Relaxed structures from a DFT study of an O vacancy near the interface of amorphous HfO2 on amorphous InGaZn4O7

They can include metastable forms and reference structures, such as a clean host or a free molecule. Learned potentials proposed many of the starting structures, and made any amorphous part.

A periodic cell (Ga11Hf40In11O156Zn44, charge +2), relaxed in r2SCAN:
262
Lattice="11 0 0 0 11 0 0 0 26.5684" pbc="T T T"
O 4.404 8.578 0.079
O 2.962 6.423 0.629
O 10.948 7.097 0.569
In 1.473 2.512 0.855
O 6.751 8.945 0.94
O 9.704 9.47 0.917
Zn 7.326 7.089 1.141
Zn 0.107 10.797 1.062
O 1.895 9.983 1.206
O 6.163 5.528 1.324
Zn 2.868 8.353 1.395
Zn 5.868 1.779 1.483
O 1.26 4.469 1.475
O 5.168 10.956 1.517
In 7.966 10.482 1.623
O 10.839 1.562 2.033
Zn 4.405 5.976 1.983
Zn 3.307 0.039 2.116
Zn 10.146 7.888 2.213
O 7.774 1.427 2.299
O 2.603 1.828 2.482
Zn 5.513 9.121 2.536
O 5.35 3.244 2.595
O 8.871 4.106 2.69
Zn 6.897 4.344 2.72
Ga 9.273 2.343 2.786
O 8.397 7.235 2.809
O 4.187 7.789 2.843
Zn 1.431 5.157 3.233
O 3.416 5.407 3.617
O 7.014 9.937 3.607
Zn 0.954 1.817 3.735
O 0.081 6.494 3.668
In 3.698 3.193 3.767
O 10.237 9.157 3.936
O 3.942 10.548 3.983
In 9.014 5.684 4.146
Zn 5.737 0.207 4.407
O 1.682 3.509 4.446
O 9.924 1.853 4.525
Zn 8.18 8.668 4.485
O 7.061 4.85 4.643
Ga 3.585 7.037 4.595
O 2.157 8.339 4.575
Zn 10.106 10.92 4.746
Ga 0.373 7.933 4.8
O 1.246 0.283 5.116
O 4.989 2.033 5.056
Ga 2.712 10.014 5.182
Zn 6.335 3.333 5.498
O 8.243 7.171 5.697
O 5.024 7.371 5.692
Zn 1.018 4.66 5.94
O 10.021 4.933 5.882
Zn 9.529 3.038 6.12
Zn 6.49 6.118 6.102
O 8.863 10.369 6.132
O 2.343 6.071 6.285
O 5.97 10.819 6.403
O 0.061 7.915 6.607
Ga 1.151 1.318 6.678
Zn 4.645 1.283 6.802
O 7.736 2.39 6.758
Zn 5.333 8.954 6.758
O 0.426 2.963 6.949
O 5.331 4.482 6.9
O 3.26 9.474 6.901
Ga 7.651 0.472 6.964
In 9.44 6.538 7.346
O 2.823 1.11 7.442
Zn 10.155 9.538 7.393
Zn 3.678 5.266 7.474
Zn 1.958 7.636 7.576
O 0.085 0.256 7.755
O 7.613 5.487 7.998
In 6.573 3.615 8.435
O 6.319 8.314 8.366
O 5.211 1.99 8.542
Ga 2.635 10.433 8.495
Zn 0.614 3.852 8.741
O 7.667 0.234 8.779
O 10.666 5.545 8.756
O 9.375 8.369 8.795
O 2.58 4.117 8.892
O 3.481 6.876 8.854
O 1.454 9.048 8.899
Zn 3.294 2.331 9.224
Ga 0.204 0.899 9.488
Zn 4.606 8.347 9.459
Zn 5.738 0.502 9.646
In 6.696 6.433 9.606
O 4.17 10.237 9.628
In 7.684 9.312 9.833
O 2.009 0.748 9.874
O 10.646 2.575 9.856
O 5.327 4.858 10.051
In 10.908 8.926 10.342
O 7.355 3.062 10.443
In 3.271 5.486 10.437
Zn 8.271 1.3 10.479
Ga 10.241 5.883 10.483
O 10.064 10.876 10.463
O 8.385 6.087 10.901
O 6.025 7.968 10.876
O 4.023 2.088 11.082
O 0.476 7.088 11.128
O 6.898 10.943 11.138
Zn 5.553 3.313 11.37
O 8.914 8.847 11.56
In 3.276 10.982 11.557
Zn 8.372 4.23 11.662
Zn 10.712 2.604 11.816
O 10.36 4.526 11.757
O 1.531 9.781 11.997
O 2.22 4.614 12.058
O 3.686 6.865 12.128
Zn 2.029 7.931 12.177
Zn 9.371 10.576 12.349
O 9.067 1.548 12.41
Zn 2.655 2.696 12.354
Zn 8.287 7.329 12.545
Ga 5.14 7.94 12.575
O 4.681 9.733 12.601
O 0.979 1.797 13.008
Zn 6.364 10.738 12.981
Zn 0.5 5.476 13.064
O 5.111 4.032 13.161
O 3.61 0.916 13.523
O 6.535 7.072 13.466
O 8.131 4.054 13.607
Zn 3.444 5.183 13.565
O 6.427 1.623 13.687
Zn 0.982 10.848 13.731
O 1.36 7.128 13.804
Ga 8.156 2.216 13.9
O 9.548 6.616 13.872
Zn 6.438 5.096 13.973
O 10.096 9.951 14.048
O 2.937 3.261 14.337
Zn 10.696 8.098 14.38
O 7.059 9.699 14.503
Hf 4.75 2.281 14.615
O 10.883 4.186 14.646
Zn 4.03 10.238 14.573
O 4.47 8.216 14.745
Hf 1.159 2.699 14.979
O 2.113 9.772 14.973
Hf 9.23 5.203 15.311
O 8.845 1.34 15.382
O 3.105 5.769 15.434
Hf 2.551 7.718 15.438
O 7.215 5.843 15.618
Hf 6.466 7.812 15.572
Hf 8.697 10.243 15.598
O 0.808 0.913 15.688
O 4.817 0.688 15.976
O 5.096 3.742 16.047
O 0.625 7.865 16.186
O 8.425 8.236 16.177
O 8.199 3.718 16.299
O 1.885 3.312 16.803
O 10.245 9.869 16.774
Hf 1.286 10.29 16.919
O 5.344 6.535 17.048
O 5.792 9.071 17.043
Hf 3.418 4.653 17.098
O 9.784 5.915 17.09
O 2.87 8.767 17.221
Hf 8.798 2.105 17.38
Hf 6.614 4.717 17.397
O 7.706 0.208 17.503
Hf 10.155 7.874 17.536
Hf 5.674 0.025 17.617
O 2.102 0.673 18.081
O 10.359 0.932 18.21
O 10.251 3.439 18.163
Hf 4.413 7.885 18.239
O 2.965 6.219 18.338
O 7.302 2.87 18.448
Hf 0.99 2.259 18.478
O 4.905 4.255 18.507
O 7.689 5.848 18.743
O 0.412 9.301 18.774
O 8.769 8.684 18.895
O 4.668 9.893 19.001
O 5.255 1.462 19.238
O 2.313 3.804 19.221
Hf 9.572 5.115 19.198
O 0.177 6.66 19.178
Hf 9.598 10.498 19.5
O 5.636 7.443 19.849
Hf 4.155 3.293 20.104
Hf 1.8 5.655 20.08
Hf 7.683 7.695 20.284
O 8.909 1.174 20.393
Hf 7.148 2.162 20.445
O 0.661 1.989 20.485
O 8.617 3.748 20.496
Hf 1.207 8.871 20.538
Hf 4.425 0.002 20.606
O 2.778 7.561 20.607
O 10.954 4.631 20.747
O 2.451 10.401 20.677
O 9.004 6.422 20.941
O 10.892 10.408 21.061
O 3.415 1.71 21.204
O 5.839 3.53 21.161
O 3.526 4.96 21.21
O 8.408 9.544 21.23
O 6.301 0.471 21.347
Hf 10.028 2.739 21.51
Hf 4.73 7.404 21.708
Hf 1.622 0.831 21.912
O 4.765 9.47 21.918
O 10.985 7.962 22.041
O 6.765 7.987 22.152
O 1.395 5.901 22.313
Hf 10.198 5.872 22.487
O 7.804 2.507 22.585
O 5.765 5.909 22.654
Hf 6.69 10.018 22.702
O 10.797 1.161 22.906
O 1.705 3.111 22.881
Hf 9.972 9.849 22.898
Hf 6.538 4.102 23.032
O 1.529 9.689 23.023
Hf 2.884 4.583 23.143
O 10.286 3.903 23.169
O 3.578 7.325 23.371
O 8.285 5.477 23.473
Hf 1.538 7.656 23.5
O 8.347 10.906 23.526
O 4.605 3.493 23.65
O 2.353 0.933 23.85
O 8.87 8.276 23.785
Hf 7.137 7.093 24.125
O 5.754 0.608 24.193
Hf 0.497 2.429 24.511
O 10.935 6.706 24.482
O 6.124 8.903 24.489
Hf 7.737 1.464 24.673
O 2.421 5.67 24.808
O 10.765 9.708 24.824
Hf 4.075 1.873 24.876
Zn 9.142 4.125 24.905
O 7.191 3.54 24.971
O 9.532 2.082 25.104
Hf 1.851 10.393 25.127
O 5.625 6.078 25.243
O 2.122 8.358 25.312
Hf 3.919 7.1 25.463
O 2.394 2.927 25.557
O 10.982 4.099 25.711
Hf 9.853 8.102 25.689
O 3.707 0.02 25.772
O 8.182 7.022 25.934
O 0.802 0.906 26.067
Hf 5.58 10.151 26.071
O 7.324 0.323 26.297
Zn 5.923 4.374 26.296
O 5.131 2.575 26.392
Hf 1.087 5.632 26.408

A periodic cell (Ga11Hf40In11O156Zn44, charge +2), relaxed in r2SCAN:
262
Lattice="11 0 0 0 11 0 0 0 26.5684" pbc="T T T"
O 4.386 8.559 0.199
O 10.947 7.067 0.536
O 2.958 6.424 0.68
O 9.725 9.453 0.829
In 1.44 2.452 0.864
O 6.761 8.931 0.955
Zn 7.343 7.07 1.133
Zn 0.179 10.723 1.065
O 6.179 5.508 1.307
Zn 5.877 1.769 1.469
O 1.272 4.419 1.503
Zn 2.863 8.308 1.515
O 1.874 9.912 1.514
O 5.157 10.952 1.538
In 8.001 10.472 1.575
O 10.841 1.513 2.027
Zn 4.433 5.957 2.002
Zn 3.315 0.018 2.207
O 7.797 1.416 2.244
Zn 10.168 7.876 2.179
O 2.604 1.817 2.501
O 5.359 3.236 2.575
Zn 5.551 9.093 2.567
O 8.883 4.091 2.695
Zn 6.909 4.333 2.715
Ga 9.286 2.326 2.774
O 8.423 7.229 2.791
O 4.252 7.748 2.91
Zn 1.45 5.13 3.253
O 3.432 5.382 3.635
O 7.053 9.947 3.593
Zn 0.966 1.808 3.742
O 0.102 6.477 3.653
In 3.712 3.181 3.762
O 10.264 9.142 3.898
O 3.981 10.538 4.048
In 9.03 5.684 4.141
Zn 5.777 0.21 4.404
O 9.943 1.847 4.514
O 1.699 3.488 4.477
Zn 8.219 8.68 4.484
O 7.069 4.864 4.634
Ga 3.61 7.005 4.634
O 2.187 8.318 4.584
Zn 10.151 10.908 4.707
Ga 0.398 7.922 4.773
O 5.02 2.038 5.044
O 1.254 0.27 5.135
Ga 2.717 9.994 5.203
Zn 6.351 3.349 5.503
O 8.27 7.173 5.691
O 5.034 7.351 5.748
O 10.044 4.938 5.884
Zn 1.042 4.652 5.961
Zn 9.551 3.045 6.11
Zn 6.521 6.121 6.117
O 8.89 10.356 6.078
O 2.369 6.064 6.3
O 5.986 10.824 6.405
O 0.092 7.914 6.584
Ga 1.155 1.321 6.691
O 7.756 2.399 6.731
Zn 5.349 8.963 6.749
Zn 4.644 1.294 6.778
Ga 7.692 0.48 6.905
O 5.348 4.48 6.916
O 3.252 9.454 6.927
O 0.429 2.965 6.978
In 9.467 6.543 7.347
O 2.832 1.105 7.443
Zn 10.186 9.54 7.361
Zn 3.7 5.27 7.5
Zn 1.972 7.647 7.578
O 0.086 0.259 7.767
O 7.627 5.495 8.002
In 6.593 3.617 8.45
O 6.33 8.316 8.366
O 5.201 2.014 8.523
Ga 2.62 10.432 8.505
O 7.732 0.246 8.708
O 9.401 8.371 8.742
Zn 0.598 3.856 8.78
O 10.644 5.546 8.801
O 2.571 4.133 8.917
O 3.488 6.881 8.881
O 1.44 9.047 8.921
Zn 3.289 2.343 9.223
Zn 4.617 8.36 9.441
Zn 5.773 0.485 9.508
Ga 0.178 0.889 9.507
In 6.712 6.429 9.618
O 4.172 10.248 9.621
In 7.729 9.329 9.758
O 1.995 0.755 9.87
O 10.64 2.568 9.899
O 5.332 4.866 10.069
In 10.891 8.935 10.363
Zn 8.313 1.298 10.481
O 7.362 3.052 10.467
In 3.276 5.493 10.463
Ga 10.211 5.882 10.53
O 10.027 10.905 10.513
O 6.055 7.988 10.873
O 8.35 6.067 10.953
O 6.879 10.963 11.003
O 3.973 2.137 11.101
O 0.472 7.082 11.172
Zn 5.555 3.306 11.391
O 8.958 8.772 11.45
In 3.279 0.026 11.532
Zn 8.352 4.222 11.734
O 10.342 4.503 11.788
Zn 10.654 2.568 11.866
O 1.571 9.798 11.988
O 2.204 4.673 12.102
O 3.707 6.917 12.168
Zn 2.025 7.941 12.198
Zn 2.627 2.763 12.402
Zn 9.126 10.473 12.437
O 9.043 1.538 12.526
Ga 5.178 8.005 12.513
Zn 8.228 7.399 12.577
O 4.629 9.763 12.648
Zn 6.229 10.901 12.804
O 0.968 1.84 13.097
Zn 0.437 5.545 13.078
O 5.051 4.112 13.151
O 3.579 1.001 13.521
O 6.333 1.73 13.536
Zn 3.411 5.304 13.587
O 6.448 7.137 13.586
Zn 0.963 10.846 13.63
O 8.085 4.064 13.689
O 7.553 9.825 13.68
O 9.579 6.582 13.774
O 1.392 7.185 13.873
Ga 8.067 2.206 13.962
Zn 6.389 5.103 14.036
O 10.22 9.967 14.039
Zn 10.669 8.106 14.315
O 2.906 3.364 14.452
Hf 4.72 2.371 14.585
O 10.849 4.293 14.726
Zn 4.003 10.412 14.663
Hf 1.073 2.784 15.02
O 4.475 8.478 14.997
O 2.075 9.99 15.094
Hf 9.178 5.324 15.367
Hf 8.528 10.12 15.397
O 3.201 5.944 15.471
Hf 2.529 7.886 15.521
O 8.393 1.219 15.554
O 7.12 5.829 15.72
Hf 6.349 7.801 15.675
O 0.449 1.149 15.874
O 8.531 8.04 15.879
O 4.867 0.87 15.997
O 5.154 3.84 16.013
O 0.552 8.127 16.175
O 8.304 3.748 16.338
O 6.671 9.741 16.383
O 9.916 10.019 16.825
O 1.876 3.344 16.851
Hf 1.007 10.421 16.906
Hf 3.417 4.61 16.981
O 9.839 5.947 17.176
O 5.348 6.94 17.195
Hf 8.868 2.1 17.424
Hf 10.011 7.954 17.448
O 2.75 8.715 17.377
Hf 6.645 4.645 17.47
Hf 5.841 0.161 17.594
O 2.073 0.656 18.019
O 10.29 3.453 18.187
O 10.383 0.951 18.327
O 2.87 6.058 18.296
O 7.743 0.462 18.393
O 7.3 2.927 18.416
Hf 1.011 2.249 18.507
O 4.867 4.269 18.477
Hf 4.068 7.734 18.521
O 0.196 9.331 18.688
O 4.884 9.814 18.701
O 7.681 5.803 18.785
O 8.572 8.598 18.771
O 5.176 1.483 19.159
O 2.315 3.694 19.348
Hf 9.574 5.099 19.255
O 0.302 6.797 19.374
Hf 9.422 10.476 19.435
O 5.619 7.406 19.891
Hf 4.191 3.213 20.102
Hf 1.822 5.545 20.147
Hf 7.654 7.655 20.299
Hf 7.212 2.01 20.371
O 2.877 7.526 20.417
Hf 1.063 8.678 20.361
O 2.432 10.211 20.426
Hf 4.366 10.885 20.395
O 0.708 1.926 20.522
O 8.659 3.639 20.455
O 8.988 1.074 20.659
O 10.975 4.602 20.754
O 9.002 6.376 20.961
O 10.942 10.305 21.019
O 3.411 1.544 21.133
O 5.9 3.401 21.128
O 8.52 9.407 21.116
O 6.235 0.366 21.229
O 3.617 4.984 21.191
Hf 10.078 2.646 21.527
Hf 4.743 7.36 21.728
Hf 1.626 0.589 21.808
O 4.644 9.45 21.838
O 10.978 7.959 22.059
O 6.714 8.062 22.185
O 1.436 5.949 22.282
Hf 10.217 5.835 22.514
O 7.798 2.423 22.606
O 5.835 5.877 22.626
Hf 9.849 9.795 22.764
Hf 6.416 10.096 22.803
O 10.867 1.099 22.888
O 1.796 3.294 22.997
Hf 6.591 4.037 23.003
O 1.776 9.663 22.953
O 10.308 3.857 23.17
Hf 3.019 4.712 23.174
O 3.547 7.193 23.35
O 8.3 5.433 23.483
Hf 1.516 7.688 23.504
O 8.234 10.812 23.46
O 4.662 3.482 23.652
O 2.341 0.984 23.764
O 8.849 8.207 23.758
O 5.704 0.553 24.142
Hf 7.121 7.067 24.099
Hf 0.585 2.414 24.456
O 10.942 6.65 24.463
O 5.952 8.823 24.531
Hf 7.784 1.43 24.64
O 10.848 9.562 24.627
Hf 4.054 1.881 24.866
Zn 9.181 4.061 24.913
O 2.451 5.649 24.892
O 9.574 2.002 25.044
O 7.228 3.496 24.961
Hf 1.868 10.398 24.981
O 5.597 6.049 25.231
O 2.188 8.387 25.292
Hf 3.921 7.123 25.507
O 2.415 2.853 25.625
Hf 9.856 8.069 25.638
O 0.007 4.029 25.733
O 3.682 10.996 25.739
O 8.169 7.02 25.914
O 0.824 0.813 26.035
Hf 5.534 10.117 26.136
O 7.3 0.275 26.248
Zn 5.937 4.355 26.268
O 5.168 2.537 26.357
Hf 1.098 5.58 26.445

A periodic cell (Ga11Hf40In11O156Zn44, charge +2), relaxed in HSE06:
262
Lattice="11 0 0 0 11 0 0 0 26.5684" pbc="T T T"
O 4.378 8.58 0.17
O 10.932 7.083 0.532
O 2.942 6.449 0.661
O 9.711 9.474 0.836
In 1.439 2.473 0.867
O 6.755 8.95 0.937
Zn 7.331 7.079 1.126
Zn 0.169 10.751 1.06
O 6.157 5.521 1.308
Zn 5.866 1.783 1.456
O 1.272 4.439 1.49
Zn 2.847 8.341 1.466
O 1.86 9.94 1.521
O 5.133 10.966 1.522
In 7.985 10.486 1.554
O 10.842 1.548 2.019
Zn 4.407 5.983 1.984
Zn 3.297 0.046 2.223
O 7.804 1.419 2.22
Zn 10.158 7.881 2.187
O 2.591 1.848 2.504
Zn 5.541 9.133 2.536
O 5.341 3.236 2.58
O 8.86 4.096 2.71
Zn 6.882 4.349 2.722
Ga 9.278 2.338 2.761
O 8.414 7.225 2.793
O 4.238 7.788 2.876
Zn 1.443 5.145 3.246
O 3.426 5.419 3.64
O 7.041 9.959 3.583
O 0.085 6.48 3.669
Zn 0.955 1.835 3.752
In 3.702 3.202 3.762
O 10.256 9.141 3.914
In 9.009 5.683 4.148
O 3.955 10.549 4.062
Zn 5.751 0.203 4.426
Zn 8.206 8.662 4.447
O 9.933 1.855 4.497
O 1.699 3.515 4.473
O 7.047 4.87 4.638
Ga 3.634 7.066 4.576
O 2.175 8.32 4.616
Zn 10.134 10.914 4.714
Ga 0.384 7.916 4.79
O 1.241 0.287 5.149
O 4.987 2.068 5.055
Ga 2.696 10.006 5.22
Zn 6.329 3.365 5.533
O 8.251 7.172 5.692
O 5.02 7.383 5.727
O 10.009 4.937 5.885
Zn 1.01 4.644 5.974
Zn 9.533 3.039 6.104
Zn 6.494 6.134 6.106
O 8.88 10.398 6.093
O 2.302 6.042 6.379
O 5.971 10.844 6.414
O 0.049 7.914 6.59
Ga 1.14 1.315 6.716
O 7.736 2.409 6.742
Zn 4.62 1.312 6.787
Zn 5.319 8.976 6.778
Ga 7.67 0.499 6.92
O 5.339 4.508 6.943
O 3.243 9.483 6.938
O 0.404 2.953 6.984
In 9.438 6.537 7.347
Zn 10.146 9.543 7.359
O 2.813 1.111 7.463
Zn 3.667 5.267 7.525
Zn 1.925 7.613 7.615
O 0.096 0.239 7.793
O 7.611 5.504 8.038
O 6.303 8.325 8.394
O 5.195 2.029 8.529
In 6.567 3.639 8.47
Ga 2.601 10.427 8.522
O 7.716 0.242 8.717
O 9.368 8.374 8.745
Zn 0.574 3.857 8.792
O 10.61 5.548 8.809
O 3.474 6.876 8.925
O 1.429 9.034 8.939
O 2.552 4.124 8.957
Zn 3.276 2.335 9.24
Zn 5.751 0.485 9.505
Ga 0.178 0.877 9.528
Zn 4.596 8.358 9.476
In 6.697 6.434 9.642
O 4.153 10.25 9.637
In 7.703 9.334 9.763
O 1.988 0.744 9.886
O 10.637 2.552 9.91
O 5.323 4.873 10.087
In 10.851 8.924 10.34
Zn 8.289 1.304 10.486
O 7.344 3.063 10.471
In 3.275 5.486 10.483
Ga 10.184 5.887 10.536
O 10.032 10.888 10.528
O 6.038 7.976 10.891
O 8.331 6.066 10.968
O 6.865 10.966 10.999
O 3.964 2.124 11.116
O 0.427 7.101 11.177
Zn 5.536 3.304 11.403
O 8.925 8.772 11.439
In 3.274 0.023 11.548
Zn 8.344 4.223 11.743
O 10.331 4.509 11.787
Zn 10.644 2.57 11.875
O 1.587 9.811 12.013
O 2.203 4.679 12.111
O 3.689 6.929 12.178
Zn 1.995 7.941 12.2
Zn 2.625 2.769 12.417
Zn 9.119 10.467 12.436
O 9.024 1.551 12.52
Ga 5.158 8.008 12.528
Zn 8.215 7.401 12.584
O 4.628 9.769 12.66
Zn 6.223 10.91 12.802
O 0.961 1.852 13.106
Zn 0.408 5.55 13.094
O 5.042 4.116 13.168
O 3.581 1.008 13.532
O 6.324 1.735 13.556
Zn 3.398 5.309 13.597
O 6.43 7.15 13.602
Zn 0.956 10.845 13.639
O 8.072 4.066 13.703
O 7.554 9.855 13.689
O 9.558 6.589 13.8
O 1.376 7.189 13.883
Ga 8.056 2.208 13.962
O 10.207 9.972 14.042
Zn 6.382 5.109 14.055
Zn 10.658 8.112 14.336
O 2.897 3.364 14.468
Hf 4.711 2.379 14.596
O 10.83 4.289 14.737
Zn 3.986 10.418 14.677
Hf 1.064 2.784 15.025
O 4.458 8.48 15.012
O 2.065 9.987 15.109
Hf 9.166 5.318 15.383
Hf 8.521 10.144 15.403
O 3.182 5.948 15.485
Hf 2.513 7.889 15.532
O 8.398 1.245 15.559
O 7.114 5.847 15.735
Hf 6.338 7.817 15.683
O 0.459 1.148 15.875
O 8.513 8.073 15.892
O 4.857 0.887 16.011
O 5.139 3.856 16.025
O 0.542 8.13 16.19
O 8.275 3.766 16.362
O 6.655 9.764 16.379
O 9.917 10.029 16.82
O 1.853 3.356 16.852
Hf 1.004 10.425 16.915
Hf 3.399 4.615 16.992
O 9.821 5.969 17.186
O 5.343 6.957 17.205
Hf 8.845 2.117 17.439
Hf 9.988 7.979 17.447
O 2.74 8.721 17.385
Hf 6.626 4.662 17.481
Hf 5.828 0.173 17.601
O 2.053 0.669 18.029
O 10.269 3.465 18.192
O 10.362 0.968 18.327
O 2.863 6.072 18.299
O 7.731 0.477 18.384
O 7.283 2.946 18.435
Hf 0.994 2.261 18.503
O 4.848 4.279 18.481
Hf 4.06 7.748 18.525
O 0.175 9.349 18.693
O 4.872 9.828 18.708
O 7.666 5.822 18.796
O 8.564 8.623 18.784
O 5.159 1.492 19.166
O 2.305 3.709 19.331
Hf 9.55 5.109 19.262
O 0.312 6.826 19.396
Hf 9.411 10.497 19.444
O 5.608 7.427 19.901
Hf 4.169 3.221 20.102
Hf 1.816 5.563 20.141
Hf 7.643 7.672 20.301
Hf 7.194 2.034 20.39
O 2.874 7.54 20.418
Hf 1.049 8.69 20.361
O 2.421 10.22 20.437
Hf 4.355 10.9 20.398
O 0.699 1.942 20.52
O 8.647 3.659 20.467
O 8.974 1.101 20.655
O 10.963 4.619 20.747
O 9.001 6.398 20.95
O 10.925 10.317 21.02
O 3.394 1.553 21.131
O 5.877 3.423 21.126
O 8.498 9.432 21.126
O 6.222 0.379 21.224
O 3.586 4.978 21.189
Hf 10.074 2.66 21.522
Hf 4.733 7.396 21.734
Hf 1.611 0.601 21.805
O 4.643 9.473 21.846
O 10.962 7.981 22.064
O 6.707 8.076 22.182
O 1.419 5.974 22.277
Hf 10.21 5.846 22.5
O 7.76 2.438 22.602
O 5.808 5.904 22.632
Hf 9.836 9.808 22.768
Hf 6.425 10.11 22.796
O 10.859 1.124 22.882
O 1.777 3.321 23.014
Hf 6.569 4.065 22.996
O 1.754 9.684 22.955
O 10.288 3.876 23.159
Hf 3 4.736 23.17
O 3.523 7.209 23.344
O 8.282 5.462 23.463
Hf 1.492 7.707 23.507
O 8.23 10.839 23.462
O 4.641 3.509 23.651
O 2.328 1.005 23.756
O 8.826 8.244 23.773
O 5.701 0.57 24.137
Hf 7.111 7.086 24.101
Hf 0.57 2.432 24.46
O 10.922 6.671 24.458
O 5.949 8.846 24.515
Hf 7.763 1.456 24.63
O 10.842 9.569 24.626
Hf 4.039 1.9 24.857
O 7.214 3.524 24.945
Zn 9.167 4.079 24.899
O 2.43 5.677 24.885
O 9.554 2.03 25.034
Hf 1.857 10.421 24.969
O 5.583 6.078 25.229
O 2.177 8.411 25.285
Hf 3.903 7.143 25.49
O 2.403 2.862 25.633
Hf 9.842 8.087 25.64
O 3.674 0.015 25.715
O 10.996 4.051 25.725
O 8.164 7.025 25.909
O 0.814 0.834 26.025
Hf 5.525 10.139 26.119
O 7.285 0.296 26.239
O 5.16 2.554 26.342
Zn 5.923 4.376 26.257
Hf 1.081 5.596 26.436
